Relaxed structures: P-62m Pd2Si(11-21) on Cmc21 Si2N2O(100)

1 cell of Pd2Si(11-21) on 2 of Si2N2O(100), with [2-1-1-3] along [01-1]; the film is strained by +1.9% and −2.0% in the plane and +0.6% along its normal. The learned potential PET-MAD placed the film on the substrate, for up to three pairs of terminations. DFT then relaxed up to 6 Å on each side of the interface, with the rest of the substrate held and the rest of the film rigid, and the same atoms of each slab alone.

The strained slab of P-62m Pd2Si(11-21) alone (30 Pd and 15 Si atoms), relaxed in r2SCAN+rVV10:
45
Lattice="4.8488 5.4893 0 -4.8488 5.4893 0 0 0 24" pbc="T T F"
Pd 2.184 3.565 6.848
Si -0.659 7.748 6.85
Pd 2.167 8.15 6.846
Si -0.687 3.99 6.859
Pd -2.251 5.879 7.135
Pd 0.039 1.797 7.192
Pd 0.049 9.947 7.185
Si 2.997 5.862 7.316
Pd 0.576 5.862 7.603
Si 1.903 2.155 8.802
Si -2.931 4.093 8.794
Pd -0.055 3.623 9.274
Pd -0.045 8.121 9.272
Pd 2.642 4.446 9.447
Pd 2.647 7.288 9.45
Pd 0.282 0.37 9.633
Pd -1.731 5.873 9.942
Si 0.737 5.871 10.081
Si -0.716 2.193 11.304
Si -0.716 9.545 11.3
Pd 1.981 2.537 11.436
Pd -2.863 3.713 11.437
Pd -0.103 4.424 11.892
Pd 2.391 5.865 11.95
Pd -0.097 7.319 11.891
Pd -4.505 5.867 12.423
Si -2.001 5.873 12.437
Si 1.524 4.048 13.613
Si 1.53 7.697 13.612
Pd -0.6 2.591 13.942
Pd -0.594 9.145 13.95
Pd -2.701 4.422 14.23
Pd -2.706 7.322 14.227
Pd -0.221 5.875 14.319
Pd 2.623 5.87 14.686
Si 0.229 0.382 14.919
Pd 1.385 3.735 16.108
Pd 1.385 8.007 16.11
Si -1.292 4.033 16.158
Si -1.29 7.709 16.151
Pd -2.923 5.873 16.612
Pd -0.707 1.806 16.681
Pd -0.707 9.934 16.682
Pd -0.141 5.87 17.12
Si 2.224 5.869 17.077
